Relaxed structures: P63/mmc Hf3Al3C5(0001) on Cmcm HfGe2(010)

12 cells of Hf3Al3C5(0001) on 8 of HfGe2(010), with [5-1-40] along [201]; the film is strained by +3.6% and −4.5% in the plane and +0.4% along its normal. The learned potential PET-MAD placed the film on the substrate, for up to three pairs of terminations. DFT then relaxed up to 6 Å on each side of the interface, with the rest of the substrate held and the rest of the film rigid, and the same atoms of each slab alone.

The interface (36 Al, 60 C, 64 Ge and 68 Hf atoms), relaxed in r2SCAN+rVV10:
228
Lattice="3.7328 7.5595 0 -11.1984 7.5595 0 0 0 40.32" pbc="T T F"
Ge 0.933 1.887 6.7
Ge -6.532 5.667 6.7
Ge -2.8 5.667 6.7
Ge 0.933 5.667 6.7
Ge -6.532 9.447 6.7
Ge -2.8 9.447 6.7
Ge 0.933 9.447 6.7
Ge -6.532 13.226 6.7
Hf -4.669 3.778 6.859
Hf -0.936 3.778 6.859
Hf -8.402 7.557 6.859
Hf -4.669 7.557 6.859
Hf -0.936 7.557 6.859
Hf 2.797 7.557 6.859
Hf -8.402 11.337 6.859
Hf -4.669 11.337 6.859
Ge -0.935 1.887 8.83
Ge -4.667 5.667 8.83
Ge -0.935 5.667 8.83
Ge 2.798 5.667 8.83
Ge -8.4 9.447 8.83
Ge -4.667 9.447 8.83
Ge -0.935 9.447 8.83
Ge -4.667 13.226 8.83
Hf -2.799 3.775 9.554
Hf 0.933 3.775 9.554
Hf -10.265 7.555 9.554
Hf -6.532 7.555 9.554
Hf -2.799 7.555 9.554
Hf 0.933 7.555 9.554
Hf -6.532 11.335 9.554
Hf -2.799 11.335 9.554
Ge -2.8 1.89 11.683
Ge 0.933 1.89 11.683
Ge -4.666 3.78 11.691
Ge -0.933 3.78 11.691
Ge -6.532 5.67 11.683
Ge -2.8 5.67 11.683
Ge 0.933 5.67 11.683
Ge -8.399 7.559 11.691
Ge -4.666 7.559 11.691
Ge -0.933 7.559 11.691
Ge 2.8 7.559 11.691
Ge -6.532 9.449 11.683
Ge -2.8 9.449 11.683
Ge -8.399 11.339 11.691
Ge -4.666 11.339 11.691
Ge -6.532 13.229 11.683
Hf -0.933 1.89 13.841
Hf -8.399 5.67 13.841
Hf -4.666 5.67 13.841
Hf -0.933 5.67 13.841
Hf 2.8 5.67 13.841
Hf -8.399 9.449 13.841
Hf -4.666 9.449 13.841
Hf -0.933 9.449 13.841
Ge -2.8 3.78 14.537
Ge 0.933 3.78 14.537
Ge -10.265 7.559 14.537
Ge -6.532 7.559 14.537
Ge -2.8 7.559 14.537
Ge 0.933 7.559 14.537
Ge -6.532 11.339 14.537
Ge -2.8 11.339 14.537
Ge -4.64 3.805 16.322
Ge 2.79 7.522 16.343
Ge -8.405 7.553 16.334
Ge -4.644 7.605 16.331
Ge -0.933 7.558 16.344
Ge -8.413 11.311 16.325
Ge -4.655 11.364 16.345
Ge -0.95 3.758 16.351
Hf -2.791 5.69 16.896
Hf 0.923 9.41 16.946
Hf -2.76 9.507 16.934
Hf 0.902 1.866 17.008
Hf 0.9 5.631 17.008
Hf -6.487 5.71 17.007
Hf -6.521 9.452 17.015
Hf -6.544 13.208 16.999
Ge -2.766 3.778 19.005
Ge -8.403 5.696 19.143
Ge 0.916 7.512 19.135
Ge -6.501 7.581 19.148
Ge -2.746 7.63 19.059
Ge -4.53 9.488 19.139
Ge -1.004 1.854 19.201
Ge 0.889 3.743 19.192
Ge 2.75 5.625 19.154
Ge -4.515 5.707 19.16
Ge -0.972 5.672 19.216
Ge -10.278 7.521 19.196
Ge -8.452 9.43 19.153
Ge -0.871 9.479 19.171
Ge -6.502 11.303 19.175
Ge -2.766 11.426 19.151
Al -0.633 3.859 21.514
Al -0.376 6.971 21.547
Al -1.012 0.738 21.572
Al 2.396 5.126 21.611
Al -3.566 5.731 21.579
Al -9.409 6.402 21.573
Al -6.375 7.625 21.642
Al -3.261 8.888 21.569
Al -9.092 9.527 21.611
Al -0.133 10.117 21.583
Al -6.05 10.811 21.626
Al -2.942 12.016 21.62
C 0.134 2.186 22.438
C -2.688 4.051 22.358
C 0.436 5.327 22.442
C -5.541 5.94 22.447
C -2.394 7.206 22.389
C 0.723 8.47 22.429
C -5.226 9.106 22.44
C -2.107 10.341 22.444
C -7.672 14.169 22.437
C -8.301 7.845 22.467
C -7.997 11.011 22.464
C -4.888 12.255 22.456
Hf -1.925 2.389 23.857
Hf 1.192 3.654 23.89
Hf -4.752 4.264 23.873
Hf -1.615 5.529 23.856
Hf -7.54 6.161 23.905
Hf 1.496 6.804 23.876
Hf -4.432 7.416 23.873
Hf -10.322 8.066 23.887
Hf -1.315 8.674 23.869
Hf -7.223 9.321 23.903
Hf -4.118 10.566 23.894
Hf -6.905 12.481 23.887
C -3.567 5.74 25.148
C -0.77 3.861 25.153
C 2.346 5.124 25.173
C -0.459 6.999 25.153
C -6.366 7.632 25.175
C 2.655 8.276 25.163
C -3.259 8.888 25.161
C -9.162 9.53 25.176
C -0.146 10.15 25.152
C -6.057 10.788 25.177
C -2.945 12.037 25.171
C -5.743 13.939 25.176
Hf 0.051 2.18 26.521
Hf -2.745 4.064 26.509
Hf 0.365 5.329 26.519
Hf -5.544 5.953 26.521
Hf -2.433 7.21 26.514
Hf -8.345 7.847 26.529
Hf 0.677 8.477 26.514
Hf -5.234 9.103 26.523
Hf -2.121 10.361 26.521
Hf -8.033 11.001 26.527
Hf -4.925 12.254 26.528
Hf -7.725 14.151 26.523
C -1.925 2.387 27.87
C 1.185 3.647 27.87
C -4.725 4.277 27.87
C -1.614 5.537 27.87
C -7.525 6.167 27.87
C 1.496 6.797 27.87
C -4.414 7.427 27.87
C -10.324 8.057 27.87
C -1.303 8.687 27.87
C -7.213 9.316 27.87
C -4.103 10.576 27.87
C -6.902 12.466 27.87
Hf -0.758 3.858 29.164
Hf 2.352 5.118 29.164
Hf -3.558 5.748 29.164
Hf -0.447 7.007 29.164
Hf -6.357 7.637 29.164
Hf 2.663 8.267 29.164
Hf -3.247 8.897 29.164
Hf -9.157 9.527 29.164
Hf -0.136 10.157 29.164
Hf -6.046 10.787 29.164
Hf -2.936 12.047 29.164
Hf -5.735 13.937 29.164
C 0.034 2.182 30.563
C -2.766 4.072 30.563
C 0.345 5.331 30.563
C -5.566 5.961 30.563
C -2.455 7.221 30.563
C -8.365 7.851 30.563
C 0.656 8.481 30.563
C -5.254 9.111 30.563
C -2.144 10.371 30.563
C -8.054 11.001 30.563
C -4.944 12.261 30.563
C -7.743 14.151 30.563
Al -1.933 2.394 31.465
Al 1.178 3.654 31.465
Al -4.732 4.284 31.465
Al -1.622 5.544 31.465
Al -7.532 6.174 31.465
Al 1.489 6.804 31.465
Al -4.422 7.434 31.465
Al -10.332 8.064 31.465
Al -1.311 8.694 31.465
Al -7.221 9.324 31.465
Al -4.11 10.584 31.465
Al -6.91 12.473 31.465
C -1.913 2.391 33.428
C 1.198 3.651 33.428
C -4.713 4.281 33.428
C -1.602 5.541 33.428
C -7.512 6.171 33.428
C 1.509 6.801 33.428
C -4.402 7.431 33.428
C -10.312 8.061 33.428
C -1.291 8.691 33.428
C -7.201 9.32 33.428
C -4.091 10.58 33.428
C -6.89 12.47 33.428
Al -0.009 2.182 33.65
Al -2.809 4.072 33.65
Al 0.302 5.332 33.65
Al -5.608 5.962 33.65
Al -2.498 7.222 33.65
Al -8.408 7.852 33.65
Al 0.613 8.482 33.65
Al -5.297 9.112 33.65
Al -2.187 10.371 33.65
Al -8.097 11.001 33.65
Al -4.986 12.261 33.65
Al -7.786 14.151 33.65

The strained slab of P63/mmc Hf3Al3C5(0001) alone (36 Al, 60 C and 36 Hf atoms), relaxed in r2SCAN+rVV10:
132
Lattice="3.7328 7.5595 0 -11.1984 7.5595 0 0 0 25.6" pbc="T T F"
Al -1.027 0.702 6.802
Al -3.827 2.591 6.802
Al -0.717 3.851 6.802
Al -6.627 4.481 6.803
Al 2.394 5.111 6.802
Al -3.516 5.741 6.802
Al -9.426 6.371 6.802
Al -0.405 7.001 6.802
Al -6.316 7.631 6.803
Al -3.205 8.891 6.802
Al -9.115 9.521 6.802
Al -6.005 10.781 6.802
C 0.141 2.17 7.448
C -2.659 4.06 7.448
C 0.452 5.32 7.448
C -5.458 5.95 7.447
C -2.348 7.209 7.448
C -8.258 7.84 7.447
C 0.763 8.469 7.447
C -5.147 9.099 7.447
C -2.036 10.359 7.447
C -7.947 10.989 7.448
C -4.836 12.249 7.448
C -7.636 14.139 7.447
Hf -1.924 2.391 9.054
Hf 1.186 3.651 9.054
Hf -4.723 4.281 9.054
Hf -1.613 5.541 9.054
Hf -7.524 6.171 9.054
Hf 1.498 6.801 9.054
Hf -4.412 7.431 9.054
Hf -10.323 8.061 9.054
Hf -1.302 8.69 9.054
Hf -7.212 9.321 9.054
Hf -4.102 10.581 9.054
Hf -6.901 12.47 9.054
C -0.744 3.86 10.27
C 2.366 5.12 10.27
C -3.544 5.75 10.27
C -0.433 7.01 10.27
C -6.343 7.64 10.269
C 2.677 8.27 10.27
C -3.233 8.9 10.269
C -9.143 9.53 10.27
C -0.122 10.16 10.27
C -6.032 10.79 10.27
C -2.922 12.05 10.269
C -5.721 13.939 10.27
Hf 0.08 2.181 11.649
Hf -2.719 4.071 11.648
Hf 0.391 5.331 11.648
Hf -5.519 5.961 11.648
Hf -2.408 7.221 11.649
Hf -8.319 7.851 11.649
Hf 0.702 8.481 11.648
Hf -5.208 9.111 11.648
Hf -2.097 10.37 11.648
Hf -8.008 11.001 11.649
Hf -4.897 12.26 11.649
Hf -7.697 14.15 11.648
C -1.888 2.39 12.984
C 1.222 3.65 12.984
C -4.688 4.28 12.984
C -1.577 5.54 12.984
C -7.487 6.17 12.984
C 1.533 6.8 12.984
C -4.377 7.43 12.984
C -10.287 8.06 12.984
C -1.266 8.69 12.984
C -7.176 9.32 12.984
C -4.066 10.579 12.984
C -6.865 12.469 12.984
Hf -1.032 0.711 14.278
Hf -3.832 2.601 14.278
Hf -0.721 3.861 14.278
Hf -6.631 4.491 14.278
Hf 2.389 5.121 14.278
Hf -3.521 5.751 14.278
Hf -9.431 6.381 14.278
Hf -0.41 7.011 14.278
Hf -6.32 7.641 14.278
Hf -3.21 8.9 14.278
Hf -9.12 9.53 14.278
Hf -6.009 10.79 14.278
C 0.071 2.185 15.677
C -2.729 4.075 15.677
C 0.382 5.335 15.677
C -5.528 5.964 15.677
C -2.418 7.224 15.677
C -8.328 7.854 15.677
C 0.693 8.484 15.677
C -5.217 9.114 15.677
C -2.107 10.374 15.677
C -8.017 11.004 15.677
C -4.906 12.264 15.677
C -7.706 14.154 15.677
Al -1.896 2.397 16.579
Al 1.215 3.657 16.579
Al -4.695 4.287 16.579
Al -1.585 5.547 16.579
Al -7.495 6.177 16.579
Al 1.526 6.807 16.579
Al -4.384 7.437 16.579
Al -10.295 8.067 16.579
Al -1.274 8.697 16.579
Al -7.184 9.327 16.579
Al -4.073 10.587 16.579
Al -6.873 12.477 16.579
C -1.876 2.394 18.542
C 1.235 3.654 18.542
C -4.676 4.284 18.542
C -1.565 5.544 18.542
C -7.475 6.174 18.542
C 1.546 6.804 18.542
C -4.364 7.434 18.542
C -10.275 8.064 18.542
C -1.254 8.694 18.542
C -7.164 9.324 18.542
C -4.053 10.584 18.542
C -6.853 12.473 18.542
Al 0.028 2.185 18.764
Al -2.772 4.075 18.764
Al 0.339 5.335 18.764
Al -5.571 5.965 18.764
Al -2.461 7.225 18.764
Al -8.371 7.855 18.764
Al 0.65 8.485 18.764
Al -5.26 9.115 18.764
Al -2.149 10.375 18.764
Al -8.06 11.004 18.764
Al -4.949 12.264 18.764
Al -7.749 14.154 18.764

The interface (36 Al, 60 C, 64 Ge and 68 Hf atoms), relaxed in r2SCAN+rVV10:
228
Lattice="3.7328 7.5595 0 -11.1984 7.5595 0 0 0 40.32" pbc="T T F"
Ge -2.8 1.896 6.62
Ge 0.933 1.896 6.62
Ge -4.663 3.79 6.639
Ge -0.93 3.79 6.639
Ge -6.533 5.676 6.62
Ge -2.8 5.676 6.62
Ge 0.933 5.676 6.62
Ge -8.396 7.57 6.639
Ge -4.663 7.57 6.639
Ge -0.93 7.57 6.639
Ge 2.803 7.57 6.639
Ge -6.533 9.456 6.62
Ge -2.8 9.455 6.62
Ge -8.396 11.35 6.639
Ge -4.663 11.35 6.639
Ge -6.533 13.235 6.62
Hf -0.933 1.889 8.927
Hf -8.399 5.669 8.927
Hf -4.666 5.669 8.927
Hf -0.933 5.669 8.927
Hf 2.8 5.669 8.927
Hf -8.399 9.449 8.927
Hf -4.666 9.449 8.927
Hf -0.933 9.449 8.927
Ge -2.8 3.778 9.288
Ge 0.933 3.778 9.288
Ge -10.265 7.558 9.288
Ge -6.532 7.558 9.288
Ge -2.8 7.558 9.288
Ge 0.933 7.558 9.288
Ge -6.532 11.338 9.288
Ge -2.8 11.338 9.288
Ge -4.666 3.78 11.182
Ge -0.933 3.78 11.182
Ge -8.399 7.559 11.182
Ge -4.666 7.559 11.182
Ge -0.933 7.559 11.182
Ge 2.8 7.559 11.182
Ge -8.399 11.339 11.182
Ge -4.666 11.339 11.182
Hf -2.8 1.89 11.878
Hf 0.933 1.89 11.878
Hf -6.532 5.67 11.878
Hf -2.8 5.67 11.878
Hf 0.933 5.67 11.878
Hf -6.532 9.449 11.878
Hf -2.8 9.449 11.878
Hf -6.532 13.229 11.878
Ge -0.933 1.89 14.036
Ge -2.8 3.78 14.027
Ge 0.933 3.78 14.027
Ge -8.399 5.67 14.036
Ge -4.666 5.67 14.036
Ge -0.933 5.67 14.036
Ge 2.8 5.67 14.036
Ge -10.265 7.559 14.027
Ge -6.532 7.559 14.027
Ge -2.8 7.559 14.027
Ge 0.933 7.559 14.027
Ge -8.399 9.449 14.036
Ge -4.666 9.449 14.036
Ge -0.933 9.449 14.036
Ge -6.532 11.339 14.027
Ge -2.8 11.339 14.027
Hf -8.404 7.599 16.122
Hf -4.655 11.322 16.132
Hf -8.391 11.35 16.137
Hf -4.677 3.756 16.213
Hf -0.944 3.816 16.205
Hf -4.642 7.513 16.161
Hf -0.939 7.559 16.231
Hf 2.804 7.592 16.171
Ge -6.471 9.451 16.838
Ge 0.915 1.934 16.909
Ge -6.613 5.627 16.946
Ge -6.494 13.274 16.932
Ge -2.786 1.938 17.042
Ge -2.805 5.658 16.989
Ge 0.996 5.687 16.98
Ge -2.869 9.392 17.068
Ge -8.355 9.475 18.712
Ge -4.663 5.674 18.833
Ge -0.917 5.675 18.92
Hf -6.527 7.561 18.874
Hf -6.459 11.395 18.896
Hf -10.247 7.577 19.029
Ge -0.903 9.465 19.002
Hf 0.926 3.752 19.105
Hf 0.94 7.586 19.129
Hf -2.808 11.279 19.127
Ge -8.397 13.222 19.08
Ge -0.952 1.892 19.161
Ge -4.719 9.428 19.307
Hf -2.794 3.843 19.362
Ge -8.327 5.697 19.379
Hf -2.765 7.54 19.36
Al -0.924 3.901 21.614
Al -3.94 5.838 21.593
Al -0.71 7.076 21.606
Al -9.549 9.622 21.637
Al -0.487 10.221 21.636
Al 1.976 5.159 21.654
Al -6.685 7.762 21.658
Al 2.381 8.301 21.66
Al -3.647 9.097 21.688
Al -6.376 10.869 21.669
Al -3.342 12.264 21.725
Al -6.099 14.005 21.696
C -2.719 7.352 22.146
C -2.967 4.143 22.152
C -2.429 10.534 22.393
C 0.045 5.42 22.531
C -5.838 6.078 22.525
C 3.142 6.639 22.526
C -8.697 7.952 22.528
C 0.369 8.566 22.471
C -8.379 11.076 22.55
C -0.274 2.234 22.556
C -5.555 9.224 22.57
C -5.265 12.365 22.578
Hf -2.251 2.457 23.914
Hf -1.927 5.613 23.887
Hf -1.646 8.789 23.91
Hf -7.598 9.431 23.937
Hf 0.834 3.731 23.984
Hf -5.145 4.404 23.962
Hf -7.923 6.303 23.973
Hf 1.142 6.876 23.958
Hf -4.839 7.545 23.97
Hf -10.688 8.154 23.971
Hf -4.517 10.702 23.987
Hf -7.272 12.561 23.96
C -1.144 3.967 25.194
C 1.971 5.215 25.246
C -3.903 5.843 25.17
C -0.836 7.106 25.18
C -6.718 7.742 25.236
C 2.28 8.372 25.221
C -3.592 8.996 25.197
C -0.509 10.257 25.172
C -6.417 10.89 25.249
C -3.29 12.154 25.228
C -9.537 9.624 25.251
C -6.11 14.04 25.251
Hf -3.105 4.164 26.55
Hf -0.308 2.28 26.592
Hf 0.002 5.428 26.586
Hf -5.914 6.061 26.599
Hf 3.115 6.689 26.589
Hf -2.789 7.312 26.551
Hf -8.711 7.957 26.592
Hf 0.315 8.576 26.573
Hf -5.603 9.213 26.598
Hf -2.485 10.462 26.576
Hf -8.394 11.101 26.59
Hf -5.29 12.365 26.598
C -2.284 2.491 27.926
C 0.827 3.751 27.926
C -5.084 4.38 27.926
C -1.973 5.64 27.926
C -7.883 6.27 27.926
C 1.138 6.9 27.926
C -4.773 7.53 27.926
C -10.683 8.16 27.926
C -1.662 8.79 27.926
C -7.572 9.42 27.926
C -4.462 10.68 27.926
C -7.261 12.57 27.926
Hf -1.117 3.961 29.22
Hf 1.994 5.221 29.22
Hf -3.916 5.851 29.22
Hf -0.806 7.111 29.22
Hf -6.716 7.741 29.22
Hf 2.305 8.371 29.22
Hf -3.605 9.001 29.22
Hf -9.516 9.631 29.22
Hf -0.495 10.261 29.22
Hf -6.405 10.891 29.22
Hf -3.294 12.151 29.22
Hf -6.094 14.041 29.22
C -0.325 2.285 30.618
C -3.125 4.175 30.618
C -0.014 5.435 30.618
C -5.924 6.065 30.618
C 3.097 6.695 30.618
C -2.814 7.325 30.618
C -8.724 7.955 30.618
C 0.297 8.585 30.618
C -5.613 9.215 30.618
C -2.503 10.475 30.618
C -8.413 11.105 30.618
C -5.302 12.364 30.618
Al -2.292 2.498 31.52
Al 0.819 3.758 31.52
Al -5.091 4.388 31.52
Al -1.981 5.648 31.52
Al -7.891 6.277 31.52
Al 1.13 6.907 31.52
Al -4.78 7.537 31.52
Al -10.69 8.167 31.52
Al -1.669 8.797 31.52
Al -7.58 9.427 31.52
Al -4.469 10.687 31.52
Al -7.269 12.577 31.52
C -2.272 2.495 33.484
C 0.839 3.755 33.484
C -5.071 4.384 33.484
C -1.961 5.644 33.484
C -7.871 6.274 33.484
C 1.15 6.904 33.484
C -4.76 7.534 33.484
C -10.671 8.164 33.484
C -1.65 8.794 33.484
C -7.56 9.424 33.484
C -4.449 10.684 33.484
C -7.249 12.574 33.484
Al -0.368 2.286 33.706
Al -3.167 4.175 33.706
Al -0.057 5.435 33.706
Al -5.967 6.065 33.706
Al 3.054 6.695 33.706
Al -2.856 7.325 33.706
Al -8.767 7.955 33.706
Al 0.254 8.585 33.706
Al -5.656 9.215 33.706
Al -2.545 10.475 33.706
Al -8.456 11.105 33.706
Al -5.345 12.365 33.706

The interface (36 Al, 60 C, 64 Ge and 68 Hf atoms), relaxed in r2SCAN+rVV10:
228
Lattice="3.7328 7.5595 0 -11.1984 7.5595 0 0 0 40.32" pbc="T T F"
Ge -2.8 1.896 6.837
Ge 0.933 1.896 6.837
Ge -6.533 5.676 6.837
Ge -2.8 5.676 6.837
Ge 0.933 5.676 6.837
Ge -6.533 9.456 6.837
Ge -2.8 9.455 6.837
Ge -6.533 13.235 6.837
Ge -4.663 3.79 6.856
Ge -0.93 3.79 6.856
Ge -8.396 7.57 6.856
Ge -4.663 7.57 6.856
Ge -0.93 7.57 6.856
Ge 2.803 7.57 6.856
Ge -8.396 11.35 6.856
Ge -4.663 11.35 6.856
Hf -0.933 1.889 9.144
Hf -8.399 5.669 9.144
Hf -4.666 5.669 9.144
Hf -0.933 5.669 9.144
Hf 2.8 5.669 9.144
Hf -8.399 9.449 9.144
Hf -4.666 9.449 9.144
Hf -0.933 9.449 9.144
Ge -2.8 3.778 9.505
Ge 0.933 3.778 9.505
Ge -10.265 7.558 9.505
Ge -6.532 7.558 9.505
Ge -2.8 7.558 9.505
Ge 0.933 7.558 9.505
Ge -6.532 11.338 9.505
Ge -2.8 11.338 9.505
Ge -4.666 3.78 11.399
Ge -0.933 3.78 11.399
Ge -8.399 7.559 11.399
Ge -4.666 7.559 11.399
Ge -0.933 7.559 11.399
Ge 2.8 7.559 11.399
Ge -8.399 11.339 11.399
Ge -4.666 11.339 11.399
Hf -2.8 1.89 12.095
Hf 0.933 1.89 12.095
Hf -6.532 5.67 12.095
Hf -2.8 5.67 12.095
Hf 0.933 5.67 12.095
Hf -6.532 9.449 12.095
Hf -2.8 9.449 12.095
Hf -6.532 13.229 12.095
Ge -2.8 3.78 14.245
Ge 0.933 3.78 14.245
Ge -10.265 7.559 14.245
Ge -6.532 7.559 14.245
Ge -2.8 7.559 14.245
Ge 0.933 7.559 14.245
Ge -6.532 11.339 14.245
Ge -2.8 11.339 14.245
Ge -0.933 1.89 14.253
Ge -8.399 5.67 14.253
Ge -4.666 5.67 14.253
Ge -0.933 5.67 14.253
Ge 2.8 5.67 14.253
Ge -8.399 9.449 14.253
Ge -4.666 9.449 14.253
Ge -0.933 9.449 14.253
Hf -8.419 7.539 16.349
Hf -0.94 3.732 16.412
Hf -4.668 3.815 16.372
Hf 2.818 7.515 16.419
Hf -4.671 7.589 16.401
Hf -0.937 7.56 16.387
Hf -8.377 11.325 16.387
Hf -4.698 11.275 16.412
Ge 0.917 5.624 17.042
Ge -2.78 5.67 17.007
Ge 0.874 9.437 17.009
Ge -2.766 9.467 17.121
Ge -6.617 5.66 17.241
Ge -10.153 9.411 17.301
Ge -6.643 9.412 17.324
Ge -6.454 13.187 17.315
Ge -1.056 1.827 18.75
Ge -0.96 5.625 18.817
Ge 2.716 5.505 18.86
Ge -4.482 5.723 18.883
Ge -4.566 9.515 18.955
Ge -0.846 9.512 18.973
Hf 0.816 3.603 19.448
Hf 0.847 7.435 19.438
Hf -6.401 7.456 19.354
Hf -2.663 11.476 19.351
Hf -10.525 7.54 19.544
Hf -2.633 7.722 19.579
Hf -6.585 11.19 19.575
Hf -2.748 3.81 19.712
Ge -4.801 13.24 20.002
Ge -8.431 9.212 20.052
Al -0.985 1.901 21.486
Al -0.725 5.138 21.531
Al 2.441 6.248 21.591
Al -3.4 9.96 21.624
C -2.935 2.161 21.69
C 0.191 3.435 21.75
C -2.705 5.149 21.723
Al -6.67 5.645 21.73
C 0.515 6.618 21.743
Al -0.509 8.264 21.711
C -0.083 0.2 21.763
C -5.568 7.182 21.806
C -2.458 8.277 21.787
Al -6.406 8.897 21.835
C -2.171 11.454 21.776
C -5.239 10.348 21.945
C -7.878 12.165 21.926
C -8.53 5.915 22.096
Al -3.688 6.808 22.071
C -8.283 9.044 22.117
Al -9.107 10.739 22.054
Al -4.005 3.737 22.155
Al -6.014 12.036 22.231
Al -9.422 7.565 22.282
Al -0.307 0.224 23.826
Al -2.928 2.038 23.807
Al 0.04 3.38 23.795
Al -2.602 5.2 23.833
Al 0.434 6.521 23.779
Al -2.397 8.405 23.823
Al -2.242 11.518 23.825
Al -5.613 7.15 23.853
Al -5.179 10.243 23.918
Al -8.012 12.233 23.92
Al -8.513 5.873 24.019
Al -8.248 9.072 24.017
C -3.913 3.747 24.406
C -3.589 6.888 24.444
C -1.057 1.899 24.625
C -0.729 5.048 24.615
C -9.501 7.566 24.581
C -0.44 8.185 24.57
C -9.189 10.743 24.617
C -6.037 11.966 24.632
C -6.629 5.647 24.718
C 2.34 6.322 24.653
C -6.335 8.807 24.73
C -3.254 10.039 24.669
Hf 1.269 4.834 26.131
Hf -4.651 5.447 26.104
Hf -1.493 6.71 26.133
Hf 1.589 7.974 26.148
Hf -4.326 8.6 26.143
Hf -10.247 9.244 26.131
Hf -1.217 9.854 26.115
Hf -1.802 3.558 26.155
Hf -7.397 7.35 26.203
Hf -7.096 10.51 26.178
Hf -3.994 11.744 26.184
Hf -6.812 13.658 26.152
C -0.197 0.203 27.376
C -2.997 2.093 27.376
C 0.114 3.353 27.376
C -5.797 3.983 27.376
C -2.686 5.243 27.376
C -8.596 5.873 27.376
C 0.425 6.502 27.376
C -5.486 7.132 27.376
C -2.375 8.392 27.376
C -8.285 9.022 27.376
C -5.175 10.282 27.376
C -7.974 12.172 27.376
Hf -1.035 1.882 28.74
Hf -3.835 3.772 28.74
Hf -0.724 5.031 28.74
Hf -6.634 5.662 28.74
Hf 2.386 6.291 28.74
Hf -3.524 6.921 28.74
Hf -9.434 7.551 28.74
Hf -0.413 8.181 28.74
Hf -6.323 8.811 28.74
Hf -3.213 10.071 28.74
Hf -9.123 10.701 28.74
Hf -6.012 11.961 28.74
C -1.866 3.559 30.11
C 1.245 4.819 30.11
C -4.666 5.449 30.11
C -1.555 6.709 30.11
C -7.465 7.339 30.11
C 1.556 7.968 30.11
C -4.355 8.598 30.11
C -10.265 9.228 30.11
C -1.244 9.858 30.11
C -7.154 10.488 30.11
C -4.043 11.748 30.11
C -6.843 13.638 30.11
Hf -0.244 0.199 31.317
Hf -3.044 2.089 31.317
Hf 0.067 3.349 31.317
Hf -5.843 3.979 31.317
Hf -2.732 5.239 31.317
Hf -8.643 5.869 31.317
Hf 0.378 6.498 31.317
Hf -5.532 7.128 31.317
Hf -2.421 8.388 31.317
Hf -8.332 9.018 31.317
Hf -5.221 10.278 31.317
Hf -8.021 12.168 31.317
C -0.991 1.876 32.968
C -3.791 3.766 32.968
C -0.68 5.026 32.968
C -6.591 5.656 32.968
C 2.43 6.286 32.968
C -3.48 6.916 32.968
C -9.39 7.546 32.968
C -0.369 8.176 32.968
C -6.28 8.806 32.968
C -3.169 10.066 32.968
C -9.079 10.696 32.968
C -5.968 11.955 32.968
Al -1.861 3.556 33.543
Al 1.25 4.816 33.543
Al -4.66 5.446 33.543
Al -1.55 6.705 33.543
Al -7.46 7.335 33.543
Al 1.561 7.965 33.543
Al -4.349 8.595 33.543
Al -10.259 9.225 33.543
Al -1.239 9.855 33.543
Al -7.149 10.485 33.543
Al -4.038 11.745 33.543
Al -6.838 13.635 33.543
